Relaxed structures: Amm2 BaTiO3(100) on C2/m As2Te3(100)

5 cells of BaTiO3(100) on 2 of As2Te3(100), with [011] along [010]; the film is strained by +0.2% and −0.2% in the plane and +0.2% along its normal. The learned potential PET-MAD placed the film on the substrate, for up to three pairs of terminations. DFT then relaxed up to 6 Å on each side of the interface, with the rest of the substrate held and the rest of the film rigid, and the same atoms of each slab alone.

The interface (32 As, 25 Ba, 75 O, 48 Te and 25 Ti atoms), relaxed in r2SCAN+rVV10:
205
Lattice="4.0217 0 0 0 20.045 0 0 0 64" pbc="T T F"
Te 2.009 5.13 7.549
Te 2.009 15.152 7.549
As 4.021 6.503 8.748
As 4.021 16.526 8.748
Te 4.013 1.828 8.963
Te 4.013 11.85 8.963
As 2.002 3.485 10.089
As 2.002 13.507 10.089
Te 2.004 8.779 10.396
Te 2.004 18.802 10.396
Te 4.019 5.363 11.113
Te 4.019 15.385 11.113
As 4.012 0.605 11.424
As 4.012 10.628 11.424
Te 2.004 2.265 12.543
Te 2.004 12.288 12.543
As 2.011 7.554 12.719
As 2.011 17.576 12.719
Te 0 8.959 13.926
Te 0 18.982 13.926
Te 0 4.615 14.918
Te 0 14.637 14.918
As 2.011 6.02 16.125
As 2.011 16.042 16.125
Te 2.011 1.298 16.301
Te 2.011 11.32 16.301
As 0 2.949 17.41
As 0 12.971 17.41
Te 0 8.182 17.68
Te 0 18.204 17.68
Te 2.011 4.8 18.467
Te 2.011 14.823 18.467
As 2.011 0.011 18.737
As 2.011 10.034 18.737
Te 0 1.662 19.846
Te 0 11.685 19.846
As 0 6.962 20.022
As 0 16.985 20.022
Te 2.011 8.367 21.229
Te 2.011 18.39 21.229
Te 2.011 4.023 22.221
Te 2.011 14.046 22.221
As 0 5.428 23.428
As 0 15.45 23.428
Te 0 0.706 23.603
Te 0 10.728 23.603
As 2.011 2.357 24.712
As 2.011 12.379 24.712
Te 2.011 7.59 24.982
Te 2.011 17.612 24.982
Te 0 4.208 25.77
Te 0 14.231 25.77
As 0 9.442 26.04
As 0 19.464 26.04
Te 2.011 1.07 27.149
Te 2.011 11.093 27.149
As 2.011 6.37 27.325
As 2.011 16.393 27.325
Te 0 7.775 28.532
Te 0 17.798 28.532
Te 0 3.431 29.523
Te 0 13.454 29.523
As 2.014 4.841 30.723
As 2.012 14.864 30.729
Te 2.014 0.182 30.803
Te 2.018 10.163 30.925
As 0.019 1.787 31.955
As 0.004 11.798 32.024
Te 4.02 7.066 32.169
Te 0.019 17.074 32.159
Te 2.008 3.603 33.047
Te 2.023 13.665 33.079
As 2.003 8.831 33.35
As 2.03 18.907 33.254
Te 0.017 0.468 34.422
As 0.02 5.772 34.45
Te 4.02 10.489 34.475
As 0.036 15.833 34.478
Te 2.056 17.296 35.631
Te 2.008 7.078 35.798
Ba 0.18 1.263 38.626
O 2.249 3.324 38.632
O 2.278 7.374 38.637
Ba 0.187 9.331 38.646
O 2.249 11.356 38.634
Ba 0.183 13.309 38.641
O 2.246 19.37 38.645
Ba 0.178 5.265 38.662
O 2.249 15.33 38.653
Ba 0.167 17.309 38.712
O 2.236 1.333 40.541
Ti 2.162 3.244 40.509
O 0.251 3.309 40.536
O 2.239 5.35 40.533
O 0.265 7.328 40.535
Ti 2.156 7.273 40.535
O 2.241 9.359 40.546
O 0.252 11.338 40.536
Ti 2.166 11.282 40.514
Ti 2.16 15.269 40.529
Ti 2.156 19.298 40.524
O 0.248 19.357 40.546
O 2.237 13.353 40.553
O 0.248 15.329 40.553
O 2.229 17.369 40.556
Ba 0.188 1.278 42.567
O 2.246 3.335 42.57
Ba 0.189 5.277 42.563
O 2.252 7.343 42.562
Ba 0.19 9.304 42.565
O 2.247 11.349 42.575
Ba 0.189 13.299 42.572
O 2.247 15.357 42.576
Ba 0.187 17.311 42.573
O 2.246 19.373 42.574
O 2.243 1.373 44.537
Ti 2.151 3.212 44.535
O 0.265 3.329 44.537
O 2.243 5.382 44.537
Ti 2.151 7.221 44.535
O 0.265 7.338 44.537
O 2.243 9.391 44.537
Ti 2.151 11.23 44.535
O 0.265 11.347 44.537
O 2.243 13.4 44.537
Ti 2.151 15.239 44.535
O 0.265 15.355 44.537
O 2.243 17.409 44.537
Ti 2.151 19.248 44.535
O 0.265 19.364 44.537
Ba 0.187 1.268 46.527
O 2.248 3.337 46.527
Ba 0.187 5.277 46.527
O 2.248 7.346 46.527
Ba 0.187 9.286 46.527
O 2.248 11.355 46.527
Ba 0.187 13.295 46.527
O 2.248 15.364 46.527
Ba 0.187 17.304 46.527
O 2.248 19.373 46.527
O 2.243 1.373 48.517
Ti 2.151 3.212 48.515
O 0.265 3.329 48.517
O 2.243 5.382 48.517
Ti 2.151 7.221 48.515
O 0.265 7.338 48.517
O 2.243 9.391 48.517
Ti 2.151 11.23 48.515
O 0.265 11.347 48.517
O 2.243 13.4 48.517
Ti 2.151 15.239 48.515
O 0.265 15.355 48.517
O 2.243 17.409 48.517
Ti 2.151 19.248 48.515
O 0.265 19.364 48.517
Ba 0.187 1.268 50.507
O 2.248 3.337 50.507
Ba 0.187 5.277 50.507
O 2.248 7.346 50.507
Ba 0.187 9.286 50.507
O 2.248 11.355 50.507
Ba 0.187 13.295 50.507
O 2.248 15.364 50.507
Ba 0.187 17.304 50.507
O 2.248 19.373 50.507
O 2.253 1.369 52.485
Ti 2.131 3.218 52.469
O 0.288 3.332 52.486
O 2.253 5.378 52.485
Ti 2.131 7.227 52.469
O 0.288 7.34 52.486
O 2.253 9.387 52.485
Ti 2.131 11.236 52.469
O 0.288 11.349 52.486
O 2.253 13.396 52.485
Ti 2.131 15.245 52.469
O 0.288 15.358 52.486
O 2.253 17.405 52.485
Ti 2.131 19.254 52.469
O 0.288 19.367 52.486
O 2.256 3.336 54.473
O 2.256 7.345 54.473
O 2.256 11.354 54.473
O 2.256 15.363 54.473
O 2.256 19.372 54.473
Ba 0.189 1.278 54.555
Ba 0.189 5.287 54.555
Ba 0.189 9.296 54.555
Ba 0.189 13.304 54.555
Ba 0.189 17.314 54.555
Ti 2.134 3.22 56.352
Ti 2.134 7.229 56.352
Ti 2.134 11.238 56.352
Ti 2.134 15.247 56.352
Ti 2.134 19.256 56.352
O 2.287 1.415 56.475
O 0.336 3.362 56.471
O 2.287 5.424 56.475
O 0.336 7.371 56.471
O 2.287 9.433 56.475
O 0.336 11.38 56.471
O 2.287 13.442 56.475
O 0.336 15.389 56.471
O 2.287 17.451 56.475
O 0.336 19.398 56.471

The strained slab of Amm2 BaTiO3(100) alone (25 Ba, 75 O and 25 Ti atoms), relaxed in r2SCAN+rVV10:
125
Lattice="4.0217 0 0 0 20.045 0 0 0 32" pbc="T T F"
Ba 0.189 1.274 7.125
O 2.255 3.327 7.074
Ba 0.189 5.283 7.124
O 2.254 7.336 7.074
Ba 0.189 9.292 7.124
O 2.254 11.345 7.074
Ba 0.19 13.301 7.125
O 2.254 15.354 7.074
Ba 0.189 17.31 7.124
O 2.254 19.363 7.074
O 2.242 1.331 8.986
O 0.257 3.311 8.984
Ti 2.168 3.252 8.968
O 2.242 5.34 8.987
O 0.256 7.32 8.984
Ti 2.169 7.261 8.968
O 2.242 9.349 8.987
O 0.256 11.328 8.984
Ti 2.17 11.269 8.968
O 2.242 13.358 8.987
O 0.256 15.338 8.984
Ti 2.17 15.279 8.968
O 2.242 17.367 8.987
O 0.256 19.346 8.984
Ti 2.17 19.288 8.968
Ba 0.195 1.273 11.021
O 2.252 3.329 11.005
Ba 0.195 5.282 11.021
O 2.251 7.338 11.005
Ba 0.195 9.291 11.021
O 2.251 11.347 11.005
Ba 0.194 13.3 11.021
O 2.251 15.356 11.005
Ba 0.195 17.309 11.021
O 2.251 19.365 11.005
O 2.248 1.37 12.983
Ti 2.156 3.209 12.981
O 0.27 3.325 12.982
O 2.248 5.379 12.983
Ti 2.156 7.218 12.981
O 0.27 7.335 12.982
O 2.248 9.388 12.983
Ti 2.156 11.227 12.981
O 0.27 11.344 12.982
O 2.248 13.397 12.983
Ti 2.156 15.236 12.981
O 0.27 15.352 12.982
O 2.248 17.406 12.983
Ti 2.156 19.245 12.981
O 0.27 19.361 12.982
Ba 0.192 1.265 14.972
O 2.253 3.334 14.973
Ba 0.192 5.274 14.972
O 2.253 7.343 14.973
Ba 0.192 9.283 14.972
O 2.253 11.352 14.973
Ba 0.192 13.292 14.972
O 2.253 15.361 14.973
Ba 0.192 17.301 14.972
O 2.253 19.37 14.973
O 2.248 1.37 16.963
Ti 2.156 3.209 16.961
O 0.27 3.325 16.962
O 2.248 5.379 16.963
Ti 2.156 7.218 16.961
O 0.27 7.335 16.962
O 2.248 9.388 16.963
Ti 2.156 11.227 16.961
O 0.27 11.344 16.962
O 2.248 13.397 16.963
Ti 2.156 15.236 16.961
O 0.27 15.352 16.962
O 2.248 17.406 16.963
Ti 2.156 19.245 16.961
O 0.27 19.361 16.962
Ba 0.192 1.265 18.952
O 2.253 3.334 18.953
Ba 0.192 5.274 18.952
O 2.253 7.343 18.953
Ba 0.192 9.283 18.952
O 2.253 11.352 18.953
Ba 0.192 13.292 18.952
O 2.253 15.361 18.953
Ba 0.192 17.301 18.952
O 2.253 19.37 18.953
O 2.258 1.366 20.931
Ti 2.136 3.215 20.914
O 0.293 3.329 20.932
O 2.258 5.375 20.931
Ti 2.136 7.224 20.914
O 0.293 7.338 20.932
O 2.258 9.384 20.931
Ti 2.136 11.233 20.914
O 0.293 11.347 20.932
O 2.258 13.393 20.931
Ti 2.136 15.242 20.914
O 0.293 15.355 20.932
O 2.258 17.402 20.931
Ti 2.136 19.251 20.914
O 0.293 19.364 20.932
O 2.261 3.333 22.919
O 2.261 7.342 22.919
O 2.261 11.351 22.919
O 2.261 15.36 22.919
O 2.261 19.369 22.919
Ba 0.194 1.274 23.001
Ba 0.194 5.284 23.001
Ba 0.194 9.293 23.001
Ba 0.194 13.302 23.001
Ba 0.194 17.311 23.001
Ti 2.139 3.217 24.797
Ti 2.139 7.226 24.797
Ti 2.139 11.235 24.797
Ti 2.139 15.244 24.797
Ti 2.139 19.253 24.797
O 2.292 1.412 24.921
O 0.342 3.359 24.917
O 2.292 5.421 24.921
O 0.342 7.368 24.917
O 2.292 9.43 24.921
O 0.342 11.377 24.917
O 2.292 13.439 24.921
O 0.342 15.386 24.917
O 2.292 17.448 24.921
O 0.342 19.395 24.917

The interface (32 As, 25 Ba, 75 O, 48 Te and 25 Ti atoms), relaxed in r2SCAN+rVV10:
205
Lattice="4.0217 0 0 0 20.045 0 0 0 64" pbc="T T F"
Te 2.009 5.13 7.625
Te 2.009 15.152 7.625
As 4.021 6.503 8.825
As 4.021 16.526 8.825
Te 4.013 1.828 9.039
Te 4.013 11.85 9.039
As 2.002 3.485 10.165
As 2.002 13.507 10.165
Te 2.004 8.779 10.473
Te 2.004 18.802 10.473
Te 4.019 5.363 11.189
Te 4.019 15.385 11.189
As 4.012 0.605 11.5
As 4.012 10.628 11.5
Te 2.004 2.265 12.62
Te 2.004 12.288 12.62
As 2.011 7.554 12.796
As 2.011 17.576 12.796
Te 0 8.959 14.003
Te 0 18.982 14.003
Te 0 4.615 14.994
Te 0 14.637 14.994
As 2.011 6.02 16.201
As 2.011 16.042 16.201
Te 2.011 1.298 16.377
Te 2.011 11.32 16.377
As 0 2.949 17.486
As 0 12.971 17.486
Te 0 8.182 17.756
Te 0 18.204 17.756
Te 2.011 4.8 18.544
Te 2.011 14.823 18.544
As 2.011 0.011 18.813
As 2.011 10.034 18.813
Te 0 1.662 19.922
Te 0 11.685 19.922
As 0 6.962 20.098
As 0 16.985 20.098
Te 2.011 8.367 21.305
Te 2.011 18.39 21.305
Te 2.011 4.023 22.297
Te 2.011 14.046 22.297
As 0 5.428 23.504
As 0 15.45 23.504
Te 0 0.706 23.68
Te 0 10.728 23.68
As 2.011 2.357 24.789
As 2.011 12.379 24.789
Te 2.011 7.59 25.059
Te 2.011 17.612 25.059
Te 0 4.208 25.846
Te 0 14.231 25.846
As 0 9.442 26.116
As 0 19.464 26.116
Te 2.011 1.07 27.225
Te 2.011 11.093 27.225
As 2.011 6.37 27.401
As 2.011 16.393 27.401
Te 0 7.775 28.608
Te 0 17.798 28.608
Te 0 3.431 29.6
Te 0 13.454 29.6
As 2.009 4.816 30.842
Te 2.011 10.19 30.838
As 2.01 14.859 30.809
Te 2.002 0.089 31.07
As 4.02 11.807 32.012
As 4.017 1.774 32.186
Te 0.007 7.027 32.376
Te 4.009 17.011 32.376
Te 2.009 13.562 33.099
Te 2.005 3.608 33.187
As 2.007 8.975 33.281
As 1.99 18.88 33.436
Te 0.006 10.541 34.497
Te 4.008 0.492 34.597
As 4.008 15.694 34.646
As 0.026 5.99 34.786
Te 2.029 7.53 35.761
Te 1.993 16.992 35.936
O 1.782 1.882 38.538
O 3.84 3.831 38.537
O 1.778 9.861 38.54
O 3.845 11.816 38.526
O 1.78 13.862 38.511
O 3.858 15.829 38.532
O 3.835 19.905 38.547
O 1.77 5.833 38.603
O 3.851 7.79 38.572
Ti 1.637 15.654 38.608
O 1.771 17.986 38.611
Ti 1.619 3.699 38.676
Ti 1.621 7.657 38.668
Ti 1.625 11.671 38.652
Ti 1.62 19.798 38.684
Ba 3.708 13.758 40.45
Ba 3.711 17.778 40.429
Ba 3.698 1.762 40.478
O 1.738 3.787 40.542
Ba 3.702 5.741 40.49
Ba 3.704 9.749 40.46
O 1.747 11.803 40.518
O 1.767 15.806 40.521
O 1.762 7.81 40.558
O 1.74 19.891 40.555
O 1.74 1.835 42.544
O 3.79 3.79 42.534
O 1.741 5.832 42.533
Ti 1.627 7.693 42.543
O 3.797 7.797 42.533
O 1.744 9.848 42.529
Ti 1.625 11.704 42.545
O 3.797 11.804 42.519
O 1.747 13.843 42.517
Ti 1.628 15.709 42.515
O 3.804 15.81 42.514
O 1.744 17.862 42.513
Ti 1.622 19.715 42.541
O 3.794 19.825 42.529
Ti 1.625 3.683 42.559
Ba 3.701 1.73 44.506
O 1.741 3.8 44.507
Ba 3.701 5.739 44.506
O 1.741 7.809 44.507
Ba 3.701 9.748 44.506
O 1.741 11.818 44.507
Ba 3.701 13.758 44.506
O 1.741 15.827 44.507
Ba 3.701 17.767 44.506
O 1.741 19.836 44.507
O 1.735 1.836 46.496
Ti 1.643 3.675 46.495
O 3.779 3.791 46.496
O 1.735 5.845 46.496
Ti 1.643 7.684 46.495
O 3.779 7.8 46.496
O 1.735 9.854 46.496
Ti 1.643 11.693 46.495
O 3.779 11.809 46.496
O 1.735 13.863 46.496
Ti 1.643 15.702 46.495
O 3.779 15.818 46.496
O 1.735 17.872 46.496
Ti 1.643 19.711 46.495
O 3.779 19.827 46.496
Ba 3.701 1.73 48.486
O 1.741 3.8 48.487
Ba 3.701 5.739 48.486
O 1.741 7.809 48.487
Ba 3.701 9.748 48.486
O 1.741 11.818 48.487
Ba 3.701 13.758 48.486
O 1.741 15.827 48.487
Ba 3.701 17.767 48.486
O 1.741 19.836 48.487
O 1.735 1.836 50.476
Ti 1.643 3.675 50.474
O 3.779 3.791 50.476
O 1.735 5.845 50.476
Ti 1.643 7.684 50.474
O 3.779 7.8 50.476
O 1.735 9.854 50.476
Ti 1.643 11.693 50.474
O 3.779 11.809 50.476
O 1.735 13.863 50.476
Ti 1.643 15.702 50.474
O 3.779 15.818 50.476
O 1.735 17.872 50.476
Ti 1.643 19.711 50.474
O 3.779 19.827 50.476
Ba 3.702 1.737 52.438
O 1.74 3.797 52.446
Ba 3.702 5.746 52.438
O 1.74 7.806 52.446
Ba 3.702 9.755 52.438
O 1.74 11.815 52.446
Ba 3.702 13.764 52.438
O 1.74 15.824 52.446
Ba 3.702 17.773 52.438
O 1.74 19.833 52.446
O 1.728 1.799 54.475
Ti 1.654 3.72 54.488
O 3.766 3.781 54.476
O 1.728 5.808 54.475
Ti 1.654 7.729 54.488
O 3.766 7.79 54.476
O 1.728 9.817 54.475
Ti 1.654 11.738 54.488
O 3.766 11.799 54.476
O 1.728 13.826 54.475
Ti 1.654 15.747 54.488
O 3.766 15.808 54.476
O 1.728 17.835 54.475
Ti 1.654 19.756 54.488
O 3.766 19.817 54.476
Ba 3.7 1.744 56.331
Ba 3.7 5.753 56.331
Ba 3.7 9.762 56.331
Ba 3.7 13.771 56.331
Ba 3.7 17.78 56.331
O 1.742 3.794 56.38
O 1.742 7.803 56.38
O 1.742 11.812 56.38
O 1.742 15.821 56.38
O 1.742 19.83 56.38

The strained slab of Amm2 BaTiO3(100) alone (25 Ba, 75 O and 25 Ti atoms), relaxed in r2SCAN+rVV10:
125
Lattice="4.0217 0 0 0 20.045 0 0 0 32" pbc="T T F"
O 1.778 1.878 7.087
O 3.845 3.828 7.093
O 1.778 5.888 7.087
O 3.845 7.837 7.093
O 1.778 9.896 7.088
O 3.845 11.846 7.093
O 1.778 13.905 7.087
O 3.845 15.854 7.093
O 1.778 17.914 7.087
O 3.845 19.863 7.093
Ti 1.625 3.687 7.204
Ti 1.625 7.696 7.204
Ti 1.625 11.705 7.204
Ti 1.625 15.713 7.204
Ti 1.625 19.723 7.203
Ba 3.702 1.746 8.991
Ba 3.703 5.755 8.991
Ba 3.703 9.764 8.991
Ba 3.702 13.773 8.992
Ba 3.702 17.781 8.991
O 1.747 3.801 9.075
O 1.747 7.811 9.075
O 1.746 11.82 9.076
O 1.746 15.828 9.075
O 1.746 19.837 9.075
O 1.741 1.829 11.066
Ti 1.621 3.683 11.081
O 3.794 3.79 11.066
O 1.741 5.838 11.066
Ti 1.621 7.692 11.081
O 3.794 7.799 11.066
O 1.74 9.847 11.066
Ti 1.621 11.701 11.081
O 3.794 11.808 11.066
O 1.74 13.856 11.066
Ti 1.621 15.71 11.081
O 3.794 15.817 11.066
O 1.74 17.865 11.066
Ti 1.621 19.719 11.081
O 3.794 19.826 11.066
Ba 3.698 1.732 13.045
O 1.737 3.802 13.045
Ba 3.698 5.741 13.045
O 1.737 7.811 13.045
Ba 3.698 9.75 13.045
O 1.737 11.82 13.045
Ba 3.698 13.759 13.045
O 1.737 15.829 13.045
Ba 3.698 17.768 13.045
O 1.737 19.838 13.045
O 1.732 1.838 15.035
Ti 1.64 3.677 15.033
O 3.776 3.793 15.035
O 1.732 5.847 15.035
Ti 1.64 7.686 15.033
O 3.776 7.802 15.035
O 1.732 9.856 15.035
Ti 1.64 11.695 15.033
O 3.776 11.811 15.035
O 1.732 13.865 15.035
Ti 1.64 15.704 15.033
O 3.776 15.82 15.035
O 1.732 17.874 15.035
Ti 1.64 19.713 15.033
O 3.776 19.829 15.035
Ba 3.698 1.732 17.024
O 1.737 3.802 17.025
Ba 3.698 5.741 17.024
O 1.737 7.811 17.025
Ba 3.698 9.75 17.024
O 1.737 11.82 17.025
Ba 3.698 13.759 17.024
O 1.737 15.829 17.025
Ba 3.698 17.768 17.024
O 1.737 19.838 17.025
O 1.732 1.838 19.015
Ti 1.64 3.677 19.013
O 3.776 3.793 19.015
O 1.732 5.847 19.015
Ti 1.64 7.686 19.013
O 3.776 7.802 19.015
O 1.732 9.856 19.015
Ti 1.64 11.695 19.013
O 3.776 11.811 19.015
O 1.732 13.865 19.015
Ti 1.64 15.704 19.013
O 3.776 15.82 19.015
O 1.732 17.874 19.015
Ti 1.64 19.713 19.013
O 3.776 19.829 19.015
Ba 3.698 1.739 20.977
O 1.737 3.799 20.985
Ba 3.698 5.748 20.977
O 1.737 7.808 20.985
Ba 3.698 9.757 20.977
O 1.737 11.816 20.985
Ba 3.698 13.766 20.977
O 1.737 15.825 20.985
Ba 3.698 17.775 20.977
O 1.737 19.834 20.985
O 1.724 1.801 23.013
Ti 1.651 3.722 23.026
O 3.762 3.783 23.014
O 1.724 5.81 23.013
Ti 1.651 7.731 23.026
O 3.762 7.792 23.014
O 1.724 9.819 23.013
Ti 1.651 11.74 23.026
O 3.762 11.801 23.014
O 1.724 13.828 23.013
Ti 1.651 15.749 23.026
O 3.762 15.81 23.014
O 1.724 17.837 23.013
Ti 1.651 19.758 23.026
O 3.762 19.819 23.014
Ba 3.696 1.745 24.87
O 1.738 3.796 24.918
Ba 3.696 5.754 24.87
O 1.738 7.805 24.918
Ba 3.696 9.763 24.87
O 1.738 11.814 24.918
Ba 3.696 13.772 24.87
O 1.738 15.823 24.918
Ba 3.696 17.781 24.87
O 1.738 19.832 24.918
